Relaxed structures: Zn0.3125Cd0.6875Se/Hg0.1875Zn0.0625Cd0.4375Mg0.3125S0.6875Se0.3125 on InP(001)

Each layer is strained to the substrate's lattice, and an alloy is one quasirandom cell.

Bulk Hg0.1875Zn0.0625Cd0.4375Mg0.3125S0.6875Se0.3125, strained in its (001) plane (7 Cd, 3 Hg, 5 Mg, 11 S, 5 Se and 1 Zn atoms), relaxed in r2SCAN+rVV10:
32
Lattice="8.3226 0 0 0 8.3226 0 0 0 11.588" pbc="T T T"
Mg 4.22 0.001 0.644
Cd 8.296 0.053 0.744
Mg 4.16 4.157 0.744
Mg 0 4.101 0.808
S 6.158 0.039 2.121
S 2.102 4.046 2.099
S 6.219 4.111 2.051
Se 2.183 0.103 2.195
Hg 6.139 6.213 3.5
Cd 6.208 2.104 3.617
Hg 2.163 6.155 3.564
Mg 2.131 2.19 3.702
S 0.037 2.098 4.984
Se 8.288 6.24 5.039
S 4.142 2.206 5.112
S 4.184 6.099 5.161
Cd 4.188 0.002 6.434
Cd 8.281 0.08 6.522
Zn 4.206 4.134 6.461
Cd 8.269 4.096 6.55
S 6.091 4.11 7.858
Se 2.212 4.207 7.915
S 6.209 0.033 7.975
Se 2.101 8.304 8.037
Cd 6.191 2.111 9.437
Hg 6.174 6.189 9.364
Cd 2.105 2.136 9.538
Mg 2.192 6.224 9.489
S 8.28 2.166 10.9
Se 0.044 6.167 10.883
S 4.186 2.103 10.988
S 4.129 6.218 10.969

A superlattice of the two layers (24 Cd, 5 Hg, 9 Mg, 17 S, 31 Se and 10 Zn atoms), relaxed in r2SCAN:
96
Lattice="8.3226 0 0 0 8.3226 0 0 0 35.6308" pbc="T T T"
Zn 4.186 0.04 0.651
Zn 8.294 0.106 0.714
Cd 4.209 4.143 0.692
Zn 8.284 4.052 0.731
Se 2.092 0.018 1.987
Se 6.227 0.119 2.107
Se 1.984 4.153 2.09
Se 6.343 4.05 2.232
Cd 2.061 6.282 3.626
Cd 2.089 2.052 3.66
Zn 6.259 2.05 3.66
Cd 6.259 6.284 3.668
Se 4.276 2.077 5.132
Se 8.228 2.061 5.138
Se 4.137 6.24 5.25
Se 0.023 6.238 5.28
Cd 0.022 0.038 6.821
Cd 4.139 0.039 6.82
Cd 0.023 4.099 6.825
Cd 4.141 4.117 6.824
Se 6.249 0.002 8.384
Se 6.245 4.158 8.409
Se 2.07 0.111 8.479
Se 2.081 4.033 8.507
Zn 2.06 2.053 9.993
Cd 6.278 2.067 10.004
Cd 2.059 6.247 9.985
Cd 6.282 6.255 9.991
Se 4.061 1.967 11.427
Se 0.116 2.079 11.53
Se 4.179 6.352 11.556
Se 0 6.237 11.657
Cd 4.178 4.117 12.946
Zn 0.019 0.034 12.952
Zn 4.179 0.038 12.951
Zn 0.024 4.123 12.953
Se 2.098 0.003 14.289
Se 6.26 0.117 14.337
Se 6.367 4.04 14.418
Se 1.989 4.165 14.39
Cd 2.077 2.05 15.945
Zn 6.276 2.061 15.881
Cd 2.078 6.279 15.947
Cd 6.269 6.258 15.871
Se 4.304 2.078 17.369
Se 8.207 2.117 17.409
Se 4.192 6.228 17.519
Se 8.315 6.2 17.545
Mg 4.251 0.034 18.914
Cd 8.28 0.037 19.035
Mg -0.001 4.121 19.023
Mg 4.173 4.107 18.953
S 2.108 4.028 20.321
S 6.222 4.102 20.301
S 6.152 0.048 20.431
Se 2.196 0.119 20.445
Hg 2.176 6.151 21.803
Hg 6.134 6.194 21.778
Cd 6.205 2.125 21.914
Mg 2.107 2.195 21.963
S 0.037 2.104 23.281
Se 8.304 6.242 23.305
S 4.117 2.213 23.389
S 4.175 6.104 23.441
Cd 4.182 0.011 24.731
Zn 4.198 4.138 24.749
Cd 8.283 0.074 24.82
Cd 8.272 4.113 24.847
S 6.082 4.121 26.152
Se 2.214 4.207 26.219
S 6.204 0.041 26.284
Se 2.1 8.303 26.355
Hg 6.147 6.194 27.687
Cd 6.171 2.13 27.754
Mg 2.186 6.212 27.799
Cd 2.113 2.143 27.858
S 8.274 2.202 29.208
Se 0.036 6.132 29.184
S 4.179 2.11 29.341
S 4.106 6.21 29.311
Cd 8.282 0.05 30.569
Mg 4.201 8.318 30.586
Mg 4.137 4.158 30.707
Mg 8.319 4.102 30.754
S 6.186 0.036 31.995
S 6.217 4.126 32.023
Se 2.12 0.095 32.078
S 2.079 4.066 32.098
Cd 6.241 2.065 33.539
Hg 6.209 6.259 33.457
Mg 2.063 2.133 33.627
Hg 2.083 6.209 33.558
S 4.124 1.982 34.95
S 0.015 2.089 35.024
S 4.191 6.36 35.046
Se 8.265 6.231 35.136
